Relaxed structures from a DFT study of O2 adsorbed on bare In0.5Ga0.5As(110)

They can include metastable forms and reference structures, such as a clean host or a free molecule. Learned potentials proposed many of the starting structures, and made any amorphous part.

A slab (As30Ga15In15O2), relaxed in r2SCAN+rVV10 with the first 24 atoms held:
62
Lattice="10.1604 0 0 -0.0606 14.3474 0 0 0 26" pbc="T T F"
As 9.29 2.441 5
As 2.495 7.223 5.001
As 5.863 12.005 5.002
As 2.868 0.101 5.187
As 6.235 4.884 5.186
As 9.6 9.665 5.185
In 0.324 0.246 5.726
In 3.692 5.027 5.726
In 7.057 9.808 5.729
Ga 7.025 2.679 5.833
Ga 0.23 7.46 5.834
Ga 3.598 12.243 5.835
As 5.894 1.146 7.337
In 0.028 3.471 7.277
As 9.26 5.927 7.338
In 3.393 8.253 7.279
As 2.467 10.711 7.339
In 6.761 13.036 7.279
Ga 3.418 1.101 7.382
Ga 6.785 5.884 7.382
Ga -0.008 10.668 7.379
As 2.648 3.445 7.492
As 6.013 8.226 7.495
As 9.381 13.01 7.493
As 5.924 4.767 9.443
As 9.279 9.538 9.42
As 2.514 14.341 9.432
In 6.834 2.304 9.503
As 9.465 2.284 9.54
Ga 3.439 4.676 9.494
As 2.665 7.035 9.525
In 0.044 7.08 9.493
Ga 6.807 9.452 9.498
As 6.029 11.816 9.499
In 3.397 11.878 9.509
Ga 0.042 14.28 9.465
Ga 6.943 13.134 11.368
As 2.545 3.499 11.493
As 5.872 8.335 11.49
As 9.364 13.11 11.466
Ga 0.078 3.475 11.596
Ga 3.406 8.228 11.572
As 2.589 10.556 11.611
In 3.424 1.01 11.722
As 6.061 1.018 11.678
As 9.421 5.818 11.652
In 6.792 5.878 11.692
In 10.109 10.595 11.689
O 6.272 11.952 12.705
Ga 7.141 2.619 13.16
Ga 0.271 7.444 13.161
In 0.349 0.276 13.276
In 3.639 5.061 13.254
In 6.789 9.754 13.483
Ga 3.458 11.862 13.47
As 9.488 2.616 13.797
As 2.636 7.412 13.782
As 6.123 4.672 13.965
As 9.395 9.493 13.971
As 2.752 14.156 14.002
O 6.261 12.546 14.082
As 5.279 11.302 15.061

A slab (As30Ga15In15O2), relaxed in r2SCAN+rVV10 with the first 24 atoms held:
62
Lattice="10.1604 0 0 -0.0606 14.3474 0 0 0 26" pbc="T T F"
As 9.29 2.441 5
As 2.495 7.223 5.001
As 5.863 12.005 5.002
As 2.868 0.101 5.187
As 6.235 4.884 5.186
As 9.6 9.665 5.185
In 0.324 0.246 5.726
In 3.692 5.027 5.726
In 7.057 9.808 5.729
Ga 7.025 2.679 5.833
Ga 0.23 7.46 5.834
Ga 3.598 12.243 5.835
As 5.894 1.146 7.337
In 0.028 3.471 7.277
As 9.26 5.927 7.338
In 3.393 8.253 7.279
As 2.467 10.711 7.339
In 6.761 13.036 7.279
Ga 3.418 1.101 7.382
Ga 6.785 5.884 7.382
Ga -0.008 10.668 7.379
As 2.648 3.445 7.492
As 6.013 8.226 7.495
As 9.381 13.01 7.493
As 5.925 4.768 9.443
As 9.28 9.537 9.42
As 2.513 14.341 9.432
In 6.835 2.305 9.502
As 9.465 2.284 9.54
Ga 3.44 4.675 9.494
As 2.665 7.035 9.525
In 0.044 7.079 9.493
Ga 6.807 9.451 9.499
As 6.03 11.815 9.5
In 3.398 11.879 9.508
Ga 0.041 14.279 9.466
Ga 6.94 13.135 11.37
As 2.545 3.499 11.493
As 5.873 8.336 11.491
As 9.362 13.109 11.467
Ga 0.078 3.474 11.596
Ga 3.406 8.227 11.572
As 2.588 10.555 11.609
In 3.423 1.01 11.723
As 6.061 1.021 11.677
As 9.422 5.818 11.652
In 6.792 5.879 11.693
In 10.109 10.594 11.688
O 6.267 11.955 12.707
Ga 7.143 2.619 13.16
Ga 0.271 7.443 13.161
In 0.351 0.273 13.277
In 3.639 5.061 13.253
In 6.789 9.757 13.484
Ga 3.457 11.858 13.468
As 9.489 2.615 13.797
As 2.636 7.412 13.783
As 6.124 4.672 13.966
As 9.395 9.493 13.97
As 2.754 14.152 14.002
O 6.252 12.551 14.083
As 5.275 11.302 15.062
